Relaxed surfaces of AuAs3Th4 (Pm-3m)

Miller indices refer to the conventional cell with roughly a = 6.0 Å. A slab's termination, or an adsorbate's site, needn't be the most stable one. Unless it was free, the lattice is the bulk crystal's, which may come from another functional.

A (100) slab (9 As, 3 Au and 12 Th atoms), relaxed in r2SCAN+rVV10 with the first 8 atoms held:
24
Lattice="6.0221 0 0 0 6.0221 0 0 0 30.6751" pbc="T T F"
Au 0 0 13.832
Th 3.011 0 13.832
Th 0 3.011 13.832
As 3.011 3.011 13.832
Th 0 0 16.843
As 3.011 0 16.843
As 0 3.011 16.843
Th 3.011 3.011 16.843
As 3.011 3.011 7.701
Au 0 0 7.868
Th 3.011 0 7.923
Th 0 3.011 7.923
Th 0 0 10.834
As 3.011 0 10.828
As 0 3.011 10.828
Th 3.011 3.011 10.808
As 3.011 3.011 19.829
Au 0 0 19.859
Th 3.011 0 19.862
Th 0 3.011 19.862
Th 0 0 22.747
Th 3.011 3.011 22.697
As 3.011 0 23.002
As 0 3.011 23.002

A (310) slab (18 As, 6 Au and 24 Th atoms), relaxed in r2SCAN+rVV10 with the first 20 atoms held:
48
Lattice="6.0221 0 0 0 19.0434 0 0 0 27.046" pbc="T T F"
Th 0 8.57 11.619
As 3.011 8.57 11.619
Th 0 18.091 11.619
As 3.011 18.091 11.619
As 0 5.713 12.571
Th 3.011 5.713 12.571
Au 0 15.235 12.571
Th 3.011 15.235 12.571
Th 0 2.857 13.523
As 3.011 2.857 13.523
Th 0 12.378 13.523
As 3.011 12.378 13.523
As 0 0 14.475
Th 3.011 0 14.475
Au 0 9.522 14.475
Th 3.011 9.522 14.475
Th 0 6.665 15.427
As 3.011 6.665 15.427
Th 0 16.187 15.427
As 3.011 16.187 15.427
As 3.011 0.725 7.767
Th 0 0.697 7.985
As 0 16.975 8.648
Au 0 7.524 8.787
Th 3.011 7.465 8.956
Th 3.011 17.072 8.958
As 3.011 4.744 9.635
As 3.011 14.161 9.585
Th 0 14.257 9.847
Th 0 4.808 9.856
Au 0 1.94 10.587
Th 3.011 1.89 10.599
As 0 11.386 10.562
Th 3.011 11.483 10.811
Th 3.011 3.739 16.252
Au 0 3.776 16.346
As 0 13.307 16.418
Th 3.011 13.327 16.383
Th 0 0.928 17.232
Th 0 10.42 17.233
As 3.011 1.006 17.403
As 3.011 10.506 17.45
Th 3.011 7.76 18.045
Th 3.011 17.141 18.179
Au 0 17.18 18.213
As 0 7.684 18.332
Th 0 14.43 19.055
As 3.011 14.369 19.232
